Relaxed crystal structures

MnPO4·H2O (C2/c), relaxed in r2SCAN:
{"group": "C2/c", "cell": {"a": 6.861, "b": 7.562, "c": 7.391, "beta": 111.9}, "sites": [["Mn", "4c", 0.25, 0.25, 0], ["H", "8f", 0.0881, 0.0237, 0.7033], ["P", "4e", 0, 0.4229, 0.25], ["O", "4e", 0, 0.9, 0.25], ["O", "8f", 0.0383, 0.306, 0.0975], ["O", "8f", 0.1968, 0.4606, 0.846]]}

MnO(OH) (Pnma), relaxed in r2SCAN:
{"group": "Pbnm", "cell": {"a": 4.567, "b": 10.725, "c": 2.866}, "sites": [["Mn", "4c", 0.0514, 0.8585, 0.25], ["O", "4c", 0.702, 0.1877, 0.25], ["O", "4c", 0.1931, 0.0712, 0.25], ["H", "4c", 0.397, 0.1056, 0.25]]}

Mn2O3(OH) (Pmc21), relaxed in r2SCAN:
{"group": "Pmc2_1", "cell": {"a": 2.852, "b": 4.501, "c": 10.004}, "sites": [["Mn", "2a", 0, 0.7501, 0.865], ["Mn", "2b", 0.5, 0.7845, 0.1399], ["O", "2a", 0, 1.0202, 0.0595], ["O", "2b", 0.5, 0.5836, 0.9696], ["O", "2b", 0.5, 0.9659, 0.786], ["O", "2a", 0, 0.5558, 0.1997], ["H", "2a", 0, 0.2321, 0.0835]]}

CoMnO3(OH) (P21), relaxed in r2SCAN:
{"group": "P2_1", "cell": {"a": 5.685, "b": 4.578, "c": 4.204, "beta": 90.2}, "sites": [["Co", "2a", 0.8736, 0, 0.7438], ["Mn", "2a", 0.3856, 0.0119, 0.7466], ["O", "2a", 0.8749, 0.3517, -0.0063], ["O", "2a", 0.8743, 0.6537, 0.5004], ["O", "2a", 0.3753, 0.3386, 0.0197], ["O", "2a", 0.3747, 0.665, 0.4882], ["H", "2a", 0.8761, 0.4841, 0.7919]]}

CoMnO3(OH) (P21212), relaxed in r2SCAN:
{"group": "P2_12_12", "cell": {"a": 4.576, "b": 4.164, "c": 5.686}, "sites": [["Co", "2a", 0, 0, 0.8741], ["Mn", "2a", 0, 0, 0.3849], ["O", "4c", 0.3538, 0.24, 0.8752], ["O", "4c", 0.3377, 0.2643, 0.3748], ["H", "2b", 0, 0.5, 0.1241]]}

NiMnO2(OH)2 (P21/c), relaxed in r2SCAN:
{"group": "P2_1/c", "cell": {"a": 5.683, "b": 4.269, "c": 5.554, "beta": 116.65}, "sites": [["Ni", "2a", 0, 0, 0], ["Mn", "2d", 0.5, 0, 0.5], ["O", "4e", 0.8069, 0.2476, 0.1642], ["O", "4e", 0.6597, 0.7661, 0.316], ["H", "4e", 0.7451, 0.0499, 0.2266]]}

CoMnO3(OH) (P21/m), relaxed in r2SCAN:
{"group": "P2_1/m", "cell": {"a": 4.629, "b": 5.661, "c": 4.194, "beta": 88.28}, "sites": [["Mn", "2e", 0.9859, 0.25, 0.9871], ["Co", "2d", 0.5, 0, 0.5], ["O", "2e", 0.3486, 0.25, 0.2521], ["O", "2e", 0.6495, 0.25, 0.7448], ["O", "4f", 0.1656, -0.0001, 0.768], ["H", "2e", 0.4765, 0.25, 0.0463]]}
